Relaxed structures from a DFT study of these cases:
- the step along [1-11] on the (110) surface of WSi2; C11b structure, unreconstructed, one layer high, from the vicinal (3 2 -1) surface with terraces 9.8 Å wide
- the (3 2 -1) surface of WSi2; C11b structure, unreconstructed, vicinal to (110)

They can include metastable forms, forms that only their symmetry keeps from distorting, and reference structures, such as a clean host or a free molecule. Many lattices were held, and may come from another functional.

A slab (40 Si and 21 W atoms), relaxed in PBEsol:
61
Lattice="4.5187 0 0 1.1627 10.0607 0 0 0 29.7" pbc="T T F"
W 4.506 2.041 6.224
Si 2.257 3.255 6.343
Si 4.548 4.566 6.637
W 2.275 5.809 7.035
Si 4.516 7.176 7.158
Si 2.33 8.389 7.396
W 4.567 9.705 7.832
Si 1.178 0.887 8.032
Si 3.389 2.177 8.384
W 1.143 3.454 8.742
Si 3.405 4.724 8.966
Si 1.149 5.994 9.244
W 3.414 7.256 9.58
Si 1.161 8.546 9.791
Si 3.436 9.802 10.1
W 4.53 1.023 10.442
Si 2.267 2.291 10.735
Si 4.529 3.567 11.036
W 2.275 4.843 11.341
Si 4.538 6.123 11.61
Si 2.285 7.395 11.893
W 4.548 8.667 12.202
Si 2.289 9.937 12.483
Si 3.399 1.142 12.786
W 1.139 2.419 13.09
Si 3.397 3.696 13.383
Si 1.149 4.966 13.673
W 3.408 6.242 13.967
Si 1.148 7.521 14.254
Si 3.422 8.788 14.548
W 0 0 14.85
Si 2.259 1.273 15.152
Si 4.533 2.54 15.446
W 2.273 3.818 15.733
Si 4.532 5.094 16.027
Si 2.284 6.364 16.317
W 4.543 7.641 16.61
Si 2.282 8.919 16.914
Si 3.393 0.123 17.217
W 1.133 1.394 17.498
Si 3.397 2.666 17.807
Si 1.143 3.937 18.09
W 3.406 5.217 18.359
Si 1.152 6.494 18.664
Si 3.414 7.77 18.965
W 1.151 9.037 19.258
Si 2.245 0.258 19.6
Si 4.52 1.514 19.909
W 2.267 2.804 20.12
Si 4.532 4.066 20.456
Si 2.276 5.337 20.734
W 4.538 6.607 20.958
Si 2.292 7.884 21.316
Si 4.504 9.174 21.668
W 1.115 0.356 21.868
Si 3.352 1.672 22.304
Si 1.166 2.885 22.542
W 3.407 4.251 22.665
Si 1.133 5.495 23.063
Si 3.424 6.806 23.357
W 1.175 8.019 23.476

A slab (28 Si and 15 W atoms), relaxed in PBEsol:
43
Lattice="4.5187 0 0 1.1627 10.0607 0 0 0 24.4" pbc="T T F"
W 1.125 3.446 6.216
Si 3.393 4.658 6.338
Si 1.166 5.967 6.632
W 3.411 7.212 7.028
Si 1.134 8.578 7.156
Si 3.467 9.789 7.401
W 4.543 1.045 7.83
Si 2.317 2.29 8.026
Si 4.528 3.577 8.379
W 2.28 4.854 8.737
Si 4.541 6.126 8.962
Si 2.285 7.395 9.242
W 4.551 8.657 9.577
Si 2.297 9.944 9.8
Si 3.41 1.139 10.104
W 1.15 2.42 10.439
Si 3.405 3.688 10.73
Si 1.145 4.968 11.03
W 3.411 6.246 11.335
Si 1.154 7.524 11.614
Si 3.416 8.795 11.904
W 0 0 12.2
Si 2.266 1.266 12.496
Si 4.528 2.537 12.786
W 2.27 3.815 13.065
Si 4.537 5.093 13.37
Si 2.277 6.373 13.67
W 4.531 7.64 13.961
Si 2.271 8.922 14.296
Si 3.384 0.116 14.6
W 1.131 1.404 14.823
Si 3.396 2.666 15.158
Si 1.141 3.935 15.438
W 3.401 5.206 15.663
Si 1.154 6.484 16.021
Si 3.365 7.771 16.374
W 1.138 9.016 16.57
Si 2.214 0.272 16.999
Si 4.547 1.482 17.244
W 2.271 2.849 17.372
Si 4.515 4.093 17.768
Si 2.288 5.403 18.062
W 4.557 6.615 18.184

A slab (40 Si and 19 W atoms), relaxed in PBEsol:
59
Lattice="4.5187 0 0 1.1627 10.0607 0 0 0 29.1" pbc="T T F"
Si 2.142 3.386 5.883
Si 4.578 4.636 6.334
W 2.314 5.874 6.755
Si 4.549 7.177 6.929
Si 2.317 8.414 7.19
W 4.549 9.66 7.629
Si 1.099 0.895 7.746
Si 3.404 2.129 7.871
W 1.144 3.442 8.375
Si 3.414 4.705 8.65
Si 1.168 6.003 8.958
W 3.428 7.263 9.312
Si 1.163 8.539 9.55
Si 3.427 9.81 9.837
W 4.528 1.013 10.164
Si 2.273 2.287 10.371
Si 4.537 3.545 10.697
W 2.273 4.831 11.023
Si 4.533 6.101 11.315
Si 2.283 7.381 11.618
W 4.547 8.655 11.922
Si 2.287 9.939 12.19
Si 3.397 1.145 12.48
W 1.141 2.421 12.786
Si 3.398 3.692 13.067
Si 1.15 4.96 13.367
W 3.407 6.236 13.67
Si 1.147 7.514 13.972
Si 3.421 8.784 14.258
W 0 0 14.55
Si 2.261 1.276 14.842
Si 4.534 2.546 15.128
W 2.274 3.825 15.43
Si 4.531 5.101 15.733
Si 2.283 6.368 16.033
W 4.54 7.64 16.314
Si 2.285 8.915 16.62
Si 3.394 0.122 16.91
W 1.135 1.406 17.178
Si 3.399 2.68 17.482
Si 1.148 3.959 17.785
W 3.409 5.23 18.077
Si 1.145 6.516 18.403
Si 3.409 7.774 18.729
W 1.153 9.047 18.936
Si 2.255 0.25 19.263
Si 4.519 1.522 19.55
W 2.253 2.798 19.788
Si 4.514 4.057 20.142
Si 2.267 5.356 20.45
W 4.537 6.618 20.725
Si 2.278 7.931 21.229
Si 4.582 9.166 21.354
W 1.132 0.401 21.471
Si 3.364 1.647 21.91
Si 1.133 2.884 22.171
W 3.367 4.187 22.345
Si 1.103 5.425 22.766
Si 3.539 6.674 23.217

A slab (30 Si and 14 W atoms), relaxed in PBEsol:
44
Lattice="4.5187 0 0 1.1627 10.0607 0 0 0 24.7" pbc="T T F"
Si 4.413 2.892 5.883
Si 2.322 4.139 6.338
W 4.575 5.376 6.757
Si 2.29 6.678 6.938
Si 4.579 7.914 7.199
W 2.294 9.158 7.64
Si 3.363 0.392 7.754
Si 1.147 1.629 7.866
W 3.408 2.941 8.374
Si 1.156 4.205 8.654
Si 3.429 5.501 8.964
W 1.167 6.759 9.32
Si 3.422 8.034 9.568
Si 1.169 9.305 9.849
W 2.272 0.509 10.169
Si 4.536 1.783 10.374
Si 2.279 3.043 10.696
W 4.533 4.33 11.026
Si 2.275 5.6 11.326
Si 4.54 6.877 11.639
W 2.282 8.147 11.93
Si 4.547 9.428 12.204
Si 1.134 0.632 12.496
W 3.4 1.914 12.77
Si 1.142 3.184 13.061
Si 3.406 4.461 13.374
W 1.148 5.731 13.674
Si 3.402 7.017 14.004
Si 1.145 8.278 14.326
W 3.409 9.551 14.531
Si 4.512 0.756 14.851
Si 2.259 2.027 15.132
W 4.514 3.302 15.38
Si 2.252 4.56 15.736
Si 4.525 5.856 16.046
W 2.273 7.12 16.326
Si 4.534 8.432 16.834
Si 2.318 9.668 16.946
W 3.387 0.903 17.06
Si 1.102 2.146 17.501
Si 3.391 3.383 17.762
W 1.106 4.685 17.943
Si 3.359 5.922 18.362
Si 1.268 7.169 18.817

A slab (40 Si and 20 W atoms), relaxed in PBEsol:
60
Lattice="4.5187 0 0 1.1627 10.0607 0 0 0 29.4" pbc="T T F"
Si 1.201 2.894 6.04
W 3.465 3.949 6.458
Si 1.156 5.291 6.641
Si 3.457 6.48 6.89
W 1.164 7.751 7.341
Si 3.393 9.06 7.46
Si 0.048 0.235 7.731
W 2.274 1.554 8.096
Si 4.542 2.788 8.32
Si 2.277 4.094 8.675
W 4.538 5.362 9.019
Si 2.284 6.635 9.258
Si 4.547 7.901 9.545
W 2.292 9.171 9.874
Si 3.388 0.384 10.106
Si 1.146 1.647 10.391
W 3.4 2.924 10.726
Si 1.142 4.199 11.022
Si 3.407 5.476 11.323
W 1.153 6.751 11.632
Si 3.413 8.027 11.909
Si 1.162 9.298 12.193
W 2.263 0.512 12.495
Si 4.524 1.785 12.773
Si 2.277 3.05 13.073
W 4.533 4.327 13.376
Si 2.274 5.607 13.673
Si 4.544 6.875 13.967
W 2.284 8.151 14.263
Si 4.544 9.427 14.558
Si 1.137 0.634 14.842
W 3.397 1.91 15.137
Si 1.137 3.185 15.433
Si 3.407 4.453 15.727
W 1.148 5.733 16.024
Si 3.405 7.01 16.327
Si 1.157 8.276 16.627
W 3.419 9.549 16.905
Si 4.519 0.763 17.207
Si 2.268 2.034 17.491
W 4.529 3.31 17.768
Si 2.275 4.585 18.077
Si 4.539 5.862 18.378
W 2.282 7.136 18.674
Si 4.536 8.413 19.009
Si 2.293 9.676 19.294
W 3.389 0.889 19.526
Si 1.134 2.159 19.855
Si 3.397 3.426 20.142
W 1.144 4.699 20.381
Si 3.404 5.967 20.725
Si 1.139 7.272 21.08
W 3.407 8.507 21.304
Si 5.634 9.826 21.669
Si 2.289 1 21.94
W 4.517 2.31 22.059
Si 2.224 3.581 22.51
Si 4.526 4.77 22.759
W 2.216 6.112 22.942
Si 4.48 7.167 23.36

A slab (28 Si and 14 W atoms), relaxed in PBEsol:
42
Lattice="4.5187 0 0 1.1627 10.0607 0 0 0 24.1" pbc="T T F"
Si 2.334 4.295 6.044
W 4.599 5.359 6.451
Si 2.29 6.699 6.634
Si 4.595 7.882 6.896
W 2.306 9.154 7.338
Si 3.37 0.399 7.455
Si 1.185 1.638 7.725
W 3.409 2.957 8.085
Si 1.156 4.194 8.316
Si 3.412 5.499 8.672
W 1.157 6.763 9.02
Si 3.42 8.035 9.265
Si 1.168 9.302 9.546
W 2.269 0.513 9.867
Si 4.526 1.788 10.099
Si 2.282 3.051 10.384
W 4.535 4.329 10.723
Si 2.277 5.603 11.028
Si 4.54 6.877 11.338
W 2.289 8.151 11.631
Si 4.551 9.422 11.913
Si 1.13 0.639 12.187
W 3.392 1.91 12.469
Si 1.142 3.184 12.762
Si 3.405 4.458 13.072
W 1.147 5.731 13.377
Si 3.4 7.009 13.716
Si 1.155 8.273 14.001
W 3.413 9.548 14.233
Si 4.513 0.758 14.554
Si 2.261 2.025 14.835
W 4.525 3.297 15.08
Si 2.269 4.561 15.428
Si 4.525 5.866 15.784
W 2.272 7.103 16.015
Si 4.496 8.423 16.375
Si 2.311 9.661 16.645
W 3.376 0.906 16.762
Si 1.087 2.179 17.204
Si 3.391 3.362 17.466
W 1.083 4.702 17.649
Si 3.347 5.766 18.056
